Relaxed structures from a DFT study of B on C's site at the single Shockley stacking fault (4,2) on (0001) in SiC (P63mc)

They can include metastable forms and reference structures, such as a clean host or a free molecule. Learned potentials proposed many of the starting structures, and made any amorphous part.

A guest at one site (BC143Si144, charge -1), relaxed in r2SCAN:
288
Lattice="9.2357 -5.3322 0 0 10.6644 0 -1.5393 -0.8887 30.214" pbc="T T T"
Si 4.618 -2.667 0
Si 7.697 -2.667 0
Si 0 -0.001 0
Si 3.079 -0.001 0
Si 6.157 -0.001 0
Si 1.539 2.665 0
Si 4.618 2.665 0
Si 7.696 2.666 0
Si 0 5.332 0
Si 3.079 5.332 0
Si 6.157 5.332 0
Si 1.539 7.998 0
C 4.618 -2.667 1.894
C 7.697 -2.667 1.894
C 0 0 1.894
C 3.079 0 1.894
C 6.157 -0.001 1.894
C 1.539 2.666 1.894
C 4.618 2.666 1.894
C 7.697 2.666 1.894
C 0 5.332 1.894
C 3.079 5.332 1.894
C 6.157 5.332 1.894
C 1.539 7.998 1.894
Si 6.157 -3.555 2.519
Si 1.54 -0.889 2.519
Si 4.618 -0.889 2.519
Si 7.697 -0.889 2.519
Si 0 1.777 2.519
Si 3.079 1.777 2.519
Si 6.157 1.777 2.519
Si 1.539 4.443 2.519
Si 4.618 4.443 2.519
Si 7.697 4.443 2.519
Si 0 7.109 2.519
Si 3.079 7.109 2.519
C 6.157 -3.555 4.406
C 1.54 -0.889 4.406
C 4.618 -0.889 4.405
C 7.697 -0.889 4.405
C 0 1.777 4.406
C 3.079 1.777 4.406
C 6.157 1.777 4.405
C 1.539 4.443 4.405
C 4.618 4.443 4.405
C 7.697 4.443 4.406
C 0 7.109 4.406
C 3.079 7.109 4.405
Si 7.697 -4.444 5.035
Si 3.079 -1.778 5.035
Si 6.157 -1.778 5.035
Si 1.539 0.888 5.035
Si 4.618 0.888 5.035
Si 7.696 0.888 5.035
Si 0 3.555 5.035
Si 3.079 3.555 5.035
Si 6.157 3.554 5.035
Si 1.54 6.221 5.035
Si 4.618 6.22 5.035
Si 0 8.887 5.035
C 7.697 -4.444 6.919
C 3.079 -1.778 6.919
C 6.158 -1.777 6.918
C 1.54 0.888 6.919
C 4.618 0.888 6.918
C 7.696 0.888 6.918
C 0 3.555 6.919
C 3.079 3.555 6.918
C 6.157 3.554 6.919
C 1.54 6.221 6.918
C 4.618 6.22 6.918
C 0 8.887 6.919
Si 4.619 -2.667 7.554
Si 7.697 -2.666 7.554
Si 0 0 7.555
Si 3.079 0 7.554
Si 6.157 0 7.555
Si 1.54 2.666 7.554
Si 4.617 2.665 7.554
Si 7.696 2.666 7.554
Si 0 5.333 7.554
Si 3.079 5.332 7.555
Si 6.157 5.332 7.554
Si 1.54 7.998 7.555
C 4.62 -2.668 9.441
C 7.697 -2.666 9.442
C 0 0 9.442
C 3.079 -0.001 9.442
C 6.157 0 9.445
C 1.539 2.666 9.442
C 4.616 2.664 9.441
C 7.696 2.666 9.442
C 0 5.335 9.441
C 3.079 5.332 9.445
C 6.157 5.331 9.442
C 1.54 7.998 9.442
Si 7.696 -4.444 10.074
Si 3.082 -1.779 10.072
Si 6.158 -1.778 10.076
Si 1.54 0.889 10.074
Si 4.617 0.888 10.076
Si 7.697 0.89 10.076
Si 0 3.558 10.071
Si 3.078 3.554 10.076
Si 6.154 3.553 10.072
Si 1.54 6.222 10.076
Si 4.619 6.22 10.076
Si 0 8.886 10.074
C 3.084 -1.781 11.948
C 0 3.561 11.948
C 6.152 3.551 11.948
C 7.696 -4.444 11.953
C 6.159 -1.778 11.958
C 1.54 0.888 11.953
C 4.617 0.887 11.958
C 7.696 0.89 11.958
C 3.077 3.554 11.958
C 1.54 6.222 11.958
C 4.619 6.219 11.958
C 0 8.886 11.953
Si 6.16 -3.557 12.593
Si 1.546 -0.893 12.584
Si 4.619 -0.891 12.591
Si 7.698 -0.888 12.591
Si 0 1.784 12.584
Si 3.076 1.775 12.593
Si 6.155 1.777 12.591
Si 1.538 4.444 12.591
Si 4.618 4.441 12.591
Si 7.69 4.439 12.584
Si 0 7.112 12.593
Si 3.081 7.11 12.591
C 1.553 -0.897 14.448
C 0 1.793 14.448
C 7.683 4.435 14.448
C 6.159 -3.556 14.477
C 4.62 -0.891 14.474
C 7.697 -0.887 14.474
C 3.077 1.776 14.477
C 6.155 1.776 14.474
C 1.539 4.445 14.474
C 4.616 4.441 14.474
C 0 7.111 14.477
C 3.081 7.108 14.474
Si 4.62 -2.668 15.107
Si 7.702 -2.668 15.109
Si 0 -0.001 15.084
Si 3.075 -0.005 15.109
Si 6.157 -0.001 15.106
Si 1.534 2.664 15.109
Si 4.616 2.665 15.107
Si 7.695 2.671 15.109
Si 0 5.333 15.107
Si 3.079 5.332 15.106
Si 6.161 5.328 15.109
Si 1.541 8.003 15.109
C 4.616 -2.666 16.994
C 7.679 -2.642 16.994
B 0 -0.001 16.994
C 3.109 0.001 16.994
C 6.157 -0.001 16.992
C 7.683 2.638 16.994
C 1.557 2.691 16.994
C 4.62 2.667 16.994
C 0 5.329 16.994
C 3.079 5.331 16.992
C 6.127 5.334 16.994
C 1.553 7.97 16.994
Si 7.678 -4.433 17.628
Si 3.073 -1.775 17.62
Si 6.153 -1.771 17.619
Si 1.558 0.899 17.628
Si 4.627 0.888 17.619
Si 7.692 0.88 17.619
Si 0 3.548 17.62
Si 3.084 3.562 17.619
Si 6.163 3.557 17.62
Si 1.544 6.212 17.619
Si 4.609 6.22 17.619
Si 0 8.865 17.628
C 7.679 -4.434 19.542
C 3.075 -1.776 19.522
C 6.153 -1.775 19.521
C 1.557 0.898 19.542
C 4.622 0.89 19.521
C 7.696 0.883 19.521
C 0 3.55 19.522
C 3.083 3.557 19.521
C 6.161 3.556 19.522
C 1.54 6.215 19.521
C 4.614 6.222 19.521
C 0 8.866 19.542
Si 4.615 -2.665 20.137
Si 7.692 -2.668 20.143
Si 0 -0.001 20.117
Si 3.08 0.004 20.143
Si 6.157 -0.001 20.14
Si 1.544 2.665 20.143
Si 4.621 2.667 20.137
Si 7.7 2.661 20.143
Si 0 5.328 20.137
Si 3.079 5.331 20.14
Si 6.156 5.336 20.143
Si 1.536 7.994 20.143
C 4.618 -2.667 22.034
C 7.696 -2.663 22.038
C 0 -0.001 22.028
C 3.083 -0.003 22.038
C 6.157 -0.001 22.035
C 1.54 2.67 22.038
C 4.618 2.665 22.034
C 7.693 2.663 22.038
C 0 5.332 22.034
C 3.079 5.331 22.035
C 6.153 5.33 22.038
C 1.543 7.995 22.038
Si 6.158 -3.556 22.659
Si 1.538 -0.889 22.656
Si 4.619 -0.891 22.662
Si 7.697 -0.888 22.662
Si 0 1.775 22.656
Si 3.078 1.776 22.659
Si 6.156 1.776 22.662
Si 1.539 4.444 22.662
Si 4.617 4.442 22.662
Si 7.698 4.443 22.656
Si 0 7.109 22.66
Si 3.08 7.109 22.662
C 6.157 -3.556 24.559
C 1.539 -0.889 24.558
C 4.619 -0.89 24.561
C 7.697 -0.888 24.561
C 0 1.777 24.558
C 3.079 1.777 24.559
C 6.156 1.776 24.561
C 1.539 4.444 24.561
C 4.617 4.442 24.561
C 7.697 4.443 24.558
C 0 7.109 24.559
C 3.08 7.108 24.561
Si 4.619 -2.667 25.18
Si 7.697 -2.667 25.178
Si 0 -0.001 25.177
Si 3.079 -0.001 25.178
Si 6.157 -0.001 25.18
Si 1.539 2.665 25.178
Si 4.617 2.665 25.18
Si 7.696 2.666 25.178
Si 0 5.332 25.18
Si 3.079 5.331 25.18
Si 6.157 5.331 25.178
Si 1.54 7.998 25.178
C 4.618 -2.667 27.072
C 7.697 -2.667 27.071
C 0 -0.001 27.07
C 3.079 -0.001 27.071
C 6.157 -0.001 27.072
C 1.539 2.665 27.071
C 4.618 2.665 27.072
C 7.696 2.665 27.071
C 0 5.332 27.072
C 3.079 5.331 27.072
C 6.157 5.331 27.071
C 1.54 7.998 27.071
Si 7.697 -4.444 27.694
Si 3.079 -1.778 27.694
Si 6.158 -1.778 27.694
Si 1.539 0.888 27.694
Si 4.618 0.888 27.694
Si 7.696 0.888 27.694
Si 0 3.554 27.694
Si 3.078 3.554 27.694
Si 6.157 3.554 27.694
Si 1.539 6.22 27.694
Si 4.618 6.22 27.694
Si 0 8.886 27.694
C 7.697 -4.444 29.584
C 3.079 -1.778 29.584
C 6.157 -1.778 29.585
C 1.539 0.888 29.584
C 4.618 0.888 29.585
C 7.697 0.888 29.585
C 0 3.554 29.584
C 3.079 3.554 29.585
C 6.157 3.554 29.584
C 1.539 6.22 29.585
C 4.618 6.22 29.585
C 0 8.886 29.584

A guest at one site (BC143Si144, charge -1), relaxed in r2SCAN:
288
Lattice="9.2357 -5.3322 0 0 10.6644 0 -1.5393 -0.8887 30.214" pbc="T T T"
Si 4.618 -2.666 0.001
Si 7.697 -2.666 0.001
Si 0 0 0.001
Si 3.079 0 0.001
Si 6.157 0 0.001
Si 1.539 2.666 0.001
Si 4.618 2.666 0.001
Si 7.696 2.666 0.001
Si 0 5.332 0.001
Si 3.079 5.332 0.001
Si 6.157 5.332 0.001
Si 1.539 7.998 0.001
C 4.618 -2.666 1.892
C 7.696 -2.666 1.892
C 0 0 1.893
C 3.079 0 1.893
C 6.157 0 1.893
C 1.539 2.666 1.893
C 4.618 2.666 1.893
C 7.696 2.666 1.892
C 0 5.332 1.892
C 3.079 5.332 1.893
C 6.157 5.332 1.892
C 1.539 7.998 1.892
Si 6.157 -3.555 2.519
Si 1.539 -0.889 2.52
Si 4.618 -0.889 2.52
Si 7.696 -0.889 2.52
Si 0 1.777 2.52
Si 3.079 1.777 2.52
Si 6.157 1.777 2.52
Si 1.539 4.443 2.52
Si 4.618 4.443 2.52
Si 7.696 4.443 2.52
Si 0 7.109 2.519
Si 3.079 7.109 2.52
C 6.157 -3.555 4.403
C 1.539 -0.889 4.404
C 4.618 -0.889 4.404
C 7.696 -0.889 4.404
C 0 1.777 4.404
C 3.079 1.777 4.404
C 6.157 1.777 4.404
C 1.539 4.443 4.404
C 4.618 4.443 4.404
C 7.696 4.443 4.404
C 0 7.109 4.403
C 3.079 7.109 4.404
Si 7.696 -4.444 5.035
Si 3.079 -1.778 5.035
Si 6.157 -1.778 5.035
Si 1.539 0.888 5.035
Si 4.618 0.888 5.035
Si 7.697 0.889 5.035
Si 0 3.555 5.035
Si 3.079 3.555 5.035
Si 6.157 3.555 5.035
Si 1.539 6.221 5.035
Si 4.618 6.221 5.035
Si 0 8.886 5.035
C 7.695 -4.444 6.916
C 3.079 -1.778 6.917
C 6.158 -1.779 6.916
C 1.538 0.888 6.917
C 4.619 0.888 6.917
C 7.698 0.889 6.916
C 0 3.555 6.917
C 3.079 3.555 6.917
C 6.158 3.555 6.917
C 1.538 6.222 6.916
C 4.619 6.222 6.916
C 0 8.885 6.916
Si 4.618 -2.666 7.556
Si 7.697 -2.667 7.556
Si -0.003 -0.002 7.552
Si 3.079 -0.001 7.555
Si 6.16 -0.002 7.552
Si 1.539 2.666 7.555
Si 4.618 2.666 7.555
Si 7.696 2.665 7.556
Si 0.001 5.332 7.556
Si 3.079 5.335 7.552
Si 6.157 5.332 7.556
Si 1.539 7.998 7.556
C 4.619 -2.665 9.444
C 7.698 -2.668 9.444
C -0.006 -0.004 9.434
C 3.079 -0.001 9.439
C 6.163 -0.004 9.434
C 1.539 2.666 9.439
C 4.618 2.666 9.439
C 7.695 2.664 9.444
C 0.002 5.331 9.444
C 3.079 5.339 9.435
C 6.156 5.332 9.444
C 1.539 7.999 9.444
Si 7.696 -4.446 10.076
Si 3.079 -1.775 10.078
Si 6.159 -1.777 10.076
Si 1.533 0.885 10.069
Si 4.624 0.884 10.068
Si 7.697 0.886 10.076
Si 0.003 3.553 10.078
Si 3.079 3.562 10.069
Si 6.155 3.553 10.078
Si 1.541 6.222 10.076
Si 4.617 6.222 10.076
Si -0.002 8.887 10.076
C 1.526 0.88 11.932
C 4.632 0.88 11.932
C 3.079 3.57 11.932
C 7.694 -4.445 11.958
C 3.079 -1.776 11.96
C 6.16 -1.779 11.958
C 7.699 0.887 11.958
C 0.002 3.553 11.96
C 6.156 3.553 11.96
C 1.54 6.223 11.958
C 4.618 6.223 11.958
C -0.002 8.885 11.958
Si 6.157 -3.555 12.592
Si 1.538 -0.884 12.593
Si 4.619 -0.884 12.593
Si 7.699 -0.89 12.592
Si 0.004 1.773 12.593
Si 3.079 1.777 12.569
Si 6.154 1.773 12.593
Si 1.545 4.442 12.593
Si 4.613 4.442 12.593
Si 7.695 4.442 12.592
Si 0 7.109 12.592
Si 3.079 7.111 12.592
C 6.158 -3.555 14.479
C 1.527 -0.917 14.48
C 4.631 -0.916 14.48
C 7.695 -0.888 14.479
C -0.03 1.78 14.48
B 3.079 1.777 14.478
C 6.187 1.78 14.48
C 7.699 4.444 14.479
C 1.522 4.468 14.48
C 4.636 4.468 14.48
C 0 7.109 14.479
C 3.079 7.107 14.479
Si 4.621 -2.674 15.1
Si 7.689 -2.665 15.1
Si 0.005 0.002 15.098
Si 3.079 -0.021 15.109
Si 6.153 0.002 15.098
Si 1.522 2.676 15.11
Si 4.636 2.676 15.11
Si 7.705 2.667 15.101
Si -0.005 5.338 15.1
Si 3.079 5.326 15.098
Si 6.163 5.338 15.1
Si 1.536 7.99 15.101
C 4.617 -2.671 16.997
C 7.693 -2.663 16.997
C 0.003 0.001 16.995
C 3.079 -0.021 17.02
C 6.155 0.001 16.995
C 1.522 2.676 17.02
C 4.636 2.676 17.02
C 7.701 2.669 16.997
C -0.004 5.334 16.997
C 3.079 5.329 16.995
C 6.162 5.334 16.997
C 1.541 7.993 16.997
Si 7.699 -4.441 17.62
Si 3.079 -1.783 17.631
Si 6.154 -1.777 17.62
Si 1.545 0.891 17.618
Si 4.613 0.891 17.618
Si 7.694 0.891 17.62
Si 3.079 3.549 17.618
Si -0.004 3.557 17.631
Si 6.162 3.557 17.631
Si 1.539 6.217 17.62
Si 4.619 6.217 17.62
Si 0.004 8.887 17.62
C 7.698 -4.442 19.522
C 3.079 -1.786 19.53
C 6.155 -1.778 19.522
C 1.539 0.888 19.524
C 4.618 0.888 19.524
C 7.695 0.89 19.522
C -0.006 3.558 19.53
C 3.079 3.555 19.524
C 6.164 3.558 19.53
C 1.539 6.218 19.522
C 4.619 6.218 19.522
C 0.003 8.887 19.522
Si 4.618 -2.669 20.142
Si 7.694 -2.665 20.142
Si 0.002 0.001 20.139
Si 3.079 -0.002 20.138
Si 6.156 0.001 20.139
Si 1.538 2.667 20.138
Si 4.62 2.667 20.138
Si 7.699 2.667 20.142
Si -0.002 5.333 20.142
Si 3.079 5.33 20.139
Si 6.16 5.333 20.142
Si 1.54 7.995 20.142
C 4.619 -2.667 22.036
C 7.695 -2.667 22.036
C 0 -0.001 22.034
C 3.079 -0.001 22.034
C 6.158 -0.001 22.034
C 1.539 2.666 22.034
C 4.619 2.666 22.034
C 7.698 2.665 22.036
C 0 5.333 22.036
C 3.079 5.332 22.034
C 6.158 5.333 22.036
C 1.539 7.997 22.036
Si 6.158 -3.555 22.663
Si 1.54 -0.889 22.66
Si 4.618 -0.889 22.66
Si 7.697 -0.889 22.661
Si 0 1.777 22.66
Si 3.079 1.777 22.659
Si 6.158 1.777 22.66
Si 1.54 4.443 22.66
Si 4.618 4.443 22.66
Si 7.697 4.443 22.661
Si 0 7.109 22.663
Si 3.079 7.109 22.661
C 6.157 -3.555 24.56
C 1.54 -0.889 24.558
C 4.618 -0.889 24.558
C 7.697 -0.889 24.559
C 0 1.777 24.558
C 3.079 1.777 24.557
C 6.157 1.777 24.558
C 1.54 4.443 24.558
C 4.618 4.443 24.558
C 7.697 4.443 24.559
C 0 7.109 24.56
C 3.079 7.109 24.559
Si 4.618 -2.666 25.18
Si 7.697 -2.666 25.18
Si 0 0 25.179
Si 3.079 0 25.179
Si 6.157 0 25.179
Si 1.54 2.666 25.179
Si 4.618 2.666 25.179
Si 7.697 2.666 25.18
Si 0 5.332 25.18
Si 3.079 5.332 25.179
Si 6.157 5.332 25.18
Si 1.54 7.998 25.18
C 4.618 -2.666 27.07
C 7.697 -2.666 27.07
C 0 0 27.07
C 3.079 0 27.069
C 6.157 0 27.07
C 1.54 2.666 27.069
C 4.618 2.666 27.069
C 7.696 2.666 27.07
C 0 5.332 27.07
C 3.079 5.332 27.07
C 6.157 5.332 27.07
C 1.54 7.998 27.07
Si 7.697 -4.444 27.695
Si 3.079 -1.778 27.695
Si 6.157 -1.778 27.695
Si 1.54 0.888 27.695
Si 4.618 0.888 27.695
Si 7.697 0.888 27.695
Si 0 3.554 27.695
Si 3.079 3.554 27.695
Si 6.157 3.554 27.695
Si 1.54 6.221 27.695
Si 4.618 6.221 27.695
Si 0 8.887 27.695
C 7.697 -4.444 29.583
C 3.079 -1.778 29.583
C 6.157 -1.778 29.583
C 1.539 0.888 29.583
C 4.618 0.888 29.583
C 7.696 0.888 29.583
C 0 3.554 29.583
C 3.079 3.554 29.583
C 6.157 3.554 29.583
C 1.539 6.221 29.583
C 4.618 6.221 29.583
C 0 8.887 29.583

A guest at one site (BC143Si144, charge -1), relaxed in r2SCAN:
288
Lattice="9.2357 -5.3322 0 0 10.6644 0 -1.5393 -0.8887 30.214" pbc="T T T"
Si 4.618 -2.667 0.001
Si 7.697 -2.667 0.001
Si 0.001 -0.001 0
Si 3.079 -0.001 0
Si 6.158 -0.001 0
Si 1.54 2.665 0
Si 4.618 2.665 0
Si 7.697 2.665 0.001
Si 0.001 5.331 0.001
Si 3.079 5.331 0
Si 6.158 5.331 0.001
Si 1.54 7.998 0.001
C 4.618 -2.667 1.896
C 7.697 -2.667 1.896
C 0.001 -0.001 1.896
C 3.079 -0.001 1.896
C 6.158 -0.001 1.896
C 1.54 2.665 1.896
C 4.619 2.665 1.896
C 7.697 2.665 1.896
C 0.001 5.331 1.896
C 3.079 5.331 1.896
C 6.158 5.331 1.896
C 1.54 7.997 1.896
Si 6.158 -3.556 2.519
Si 1.54 -0.89 2.519
Si 4.619 -0.89 2.519
Si 7.697 -0.89 2.519
Si 0.001 1.777 2.519
Si 3.079 1.776 2.519
Si 6.158 1.776 2.519
Si 1.54 4.443 2.519
Si 4.619 4.442 2.519
Si 7.697 4.443 2.519
Si 0.001 7.109 2.519
Si 3.079 7.109 2.519
C 6.158 -3.556 4.407
C 1.54 -0.89 4.407
C 4.619 -0.89 4.407
C 7.697 -0.89 4.407
C 0.001 1.776 4.407
C 3.079 1.776 4.407
C 6.158 1.776 4.407
C 1.54 4.442 4.407
C 4.619 4.442 4.407
C 7.697 4.442 4.407
C 0.001 7.109 4.407
C 3.079 7.109 4.407
Si 7.697 -4.445 5.034
Si 3.079 -1.778 5.034
Si 6.158 -1.778 5.034
Si 1.54 0.888 5.034
Si 4.619 0.888 5.034
Si 7.697 0.888 5.034
Si 0.001 3.554 5.034
Si 3.079 3.554 5.034
Si 6.158 3.554 5.034
Si 1.54 6.22 5.034
Si 4.619 6.22 5.034
Si 0.001 8.886 5.034
C 7.697 -4.445 6.92
C 3.079 -1.779 6.92
C 6.158 -1.779 6.92
C 1.54 0.888 6.92
C 4.619 0.887 6.92
C 7.697 0.888 6.92
C 0.001 3.554 6.92
C 3.079 3.554 6.92
C 6.158 3.554 6.92
C 1.54 6.22 6.92
C 4.619 6.22 6.92
C 0.001 8.886 6.92
Si 4.619 -2.667 7.554
Si 7.697 -2.667 7.554
Si 0.001 -0.001 7.554
Si 3.079 -0.001 7.554
Si 6.158 -0.001 7.554
Si 1.54 2.665 7.554
Si 4.618 2.665 7.554
Si 7.697 2.665 7.554
Si 0.001 5.331 7.554
Si 3.079 5.331 7.554
Si 6.158 5.331 7.554
Si 1.54 7.997 7.554
C 4.619 -2.668 9.444
C 7.698 -2.668 9.443
C 0.001 -0.001 9.443
C 3.079 -0.001 9.443
C 6.158 -0.002 9.444
C 1.54 2.665 9.443
C 4.618 2.664 9.443
C 7.697 2.665 9.444
C 0.001 5.332 9.444
C 3.079 5.331 9.444
C 6.157 5.331 9.444
C 1.54 7.998 9.443
Si 7.697 -4.445 10.073
Si 3.079 -1.779 10.073
Si 6.159 -1.779 10.073
Si 1.54 0.887 10.073
Si 4.619 0.887 10.073
Si 7.697 0.887 10.075
Si 0.001 3.554 10.073
Si 3.079 3.554 10.073
Si 6.156 3.553 10.073
Si 1.54 6.221 10.073
Si 4.618 6.22 10.075
Si 0 8.886 10.073
C 7.697 -4.445 11.954
C 3.08 -1.779 11.954
C 6.16 -1.78 11.954
C 1.54 0.887 11.954
C 4.619 0.887 11.954
C 7.697 0.887 11.958
C 0.001 3.554 11.954
C 3.079 3.554 11.954
C 6.155 3.552 11.954
C 1.54 6.223 11.954
C 4.618 6.22 11.958
C 0 8.886 11.954
Si 6.159 -3.557 12.59
Si 1.54 -0.89 12.588
Si 4.622 -0.892 12.586
Si 7.698 -0.891 12.59
Si 0 1.776 12.588
Si 3.079 1.776 12.588
Si 6.157 1.775 12.59
Si 1.54 4.446 12.586
Si 4.617 4.442 12.59
Si 7.694 4.44 12.586
Si 0.001 7.11 12.59
Si 3.079 7.11 12.59
C 6.159 -3.557 14.473
C 1.54 -0.89 14.466
C 4.624 -0.893 14.462
C 7.699 -0.891 14.473
C 0 1.776 14.466
C 3.079 1.776 14.466
C 6.156 1.775 14.473
C 1.54 4.449 14.462
C 4.616 4.442 14.473
C 7.691 4.439 14.462
C 0 7.11 14.473
C 3.079 7.11 14.473
Si 4.621 -2.667 15.105
Si 7.7 -2.669 15.108
Si -0.006 -0.005 15.097
Si 3.085 -0.005 15.097
Si 6.158 -0.003 15.105
Si 1.54 2.672 15.097
Si 4.615 2.663 15.108
Si 7.695 2.665 15.105
Si 0.002 5.333 15.105
Si 3.078 5.333 15.105
Si 6.157 5.329 15.105
Si 1.54 8.001 15.108
C 4.622 -2.668 16.987
C 7.701 -2.669 16.991
C -0.013 -0.009 16.959
C 3.092 -0.009 16.959
C 6.16 -0.003 16.987
C 1.54 2.681 16.959
C 4.615 2.663 16.991
C 7.694 2.664 16.988
C 0.001 5.335 16.988
C 3.078 5.335 16.988
C 6.155 5.329 16.987
C 1.54 8.002 16.991
Si 7.701 -4.451 17.627
Si 3.083 -1.772 17.627
Si 6.161 -1.78 17.625
Si 1.54 0.888 17.601
Si 4.614 0.881 17.627
Si 7.697 0.888 17.625
Si 0.008 3.554 17.627
Si 3.071 3.554 17.627
Si 6.154 3.552 17.625
Si 1.54 6.224 17.625
Si 4.618 6.22 17.625
Si -0.003 8.893 17.627
C 7.668 -4.451 19.518
C 3.099 -1.8 19.518
C 6.162 -1.781 19.518
B 1.54 0.888 19.521
C 4.648 0.882 19.518
C 7.697 0.888 19.518
C -0.009 3.583 19.518
C 3.088 3.583 19.518
C 6.153 3.551 19.518
C 1.54 6.225 19.518
C 4.618 6.22 19.518
C -0.02 8.864 19.518
Si 4.625 -2.673 20.138
Si 7.705 -2.672 20.134
Si 6.166 -0.003 20.138
Si 4.61 2.661 20.134
Si 7.69 2.659 20.138
Si -0.001 5.34 20.138
Si 3.081 5.34 20.138
Si 6.149 5.329 20.138
Si 1.54 8.007 20.134
Si -0.016 -0.01 20.152
Si 3.095 -0.01 20.152
Si 1.54 2.684 20.152
C 4.624 -2.669 22.034
C 7.7 -2.668 22.031
C 6.162 -0.004 22.034
C 4.616 2.664 22.031
C 7.692 2.664 22.034
C 0.002 5.337 22.034
C 3.078 5.337 22.034
C 6.154 5.328 22.034
C 1.54 8.001 22.031
C -0.017 -0.011 22.059
C 3.097 -0.011 22.059
C 1.54 2.686 22.059
Si 6.161 -3.558 22.658
Si 1.54 -0.884 22.657
Si 4.624 -0.892 22.669
Si 7.701 -0.89 22.658
Si 0.005 1.774 22.658
Si 3.074 1.774 22.658
Si 6.155 1.774 22.658
Si 1.54 4.449 22.669
Si 4.614 4.442 22.658
Si 7.692 4.44 22.669
Si 0 7.113 22.658
Si 3.08 7.113 22.658
C 6.159 -3.558 24.56
C 1.54 -0.89 24.562
C 4.625 -0.893 24.568
C 7.7 -0.89 24.56
C 0 1.777 24.562
C 3.079 1.777 24.562
C 6.156 1.775 24.56
C 4.616 4.443 24.56
C 7.69 4.439 24.568
C 1.54 4.451 24.568
C 0 7.111 24.56
C 3.08 7.112 24.56
Si 4.621 -2.668 25.18
Si 7.699 -2.668 25.178
Si -0.001 -0.002 25.177
Si 3.081 -0.001 25.177
Si 6.16 -0.002 25.18
Si 1.54 2.667 25.177
Si 4.617 2.665 25.178
Si 7.694 2.664 25.18
Si 0.001 5.335 25.18
Si 3.079 5.335 25.18
Si 6.155 5.33 25.18
Si 1.54 8 25.178
C 4.619 -2.668 27.075
C 7.697 -2.667 27.073
C 0 -0.001 27.073
C 3.08 -0.001 27.073
C 6.159 0 27.075
C 1.54 2.666 27.073
C 4.619 2.666 27.073
C 7.697 2.664 27.075
C 0 5.333 27.075
C 3.08 5.333 27.075
C 6.156 5.332 27.075
C 1.54 7.997 27.073
Si 7.697 -4.444 27.694
Si 3.079 -1.778 27.694
Si 6.158 -1.778 27.695
Si 1.54 0.888 27.693
Si 4.619 0.888 27.694
Si 7.697 0.888 27.697
Si 0.001 3.554 27.694
Si 3.079 3.554 27.694
Si 6.157 3.554 27.695
Si 1.54 6.221 27.695
Si 4.618 6.22 27.697
Si 0 8.886 27.694
C 7.697 -4.444 29.586
C 3.079 -1.778 29.586
C 6.158 -1.778 29.587
C 1.54 0.888 29.586
C 4.619 0.888 29.586
C 7.697 0.888 29.588
C 0.001 3.554 29.586
C 3.079 3.554 29.586
C 6.158 3.554 29.587
C 1.54 6.22 29.587
C 4.619 6.22 29.588
C 0.001 8.886 29.586
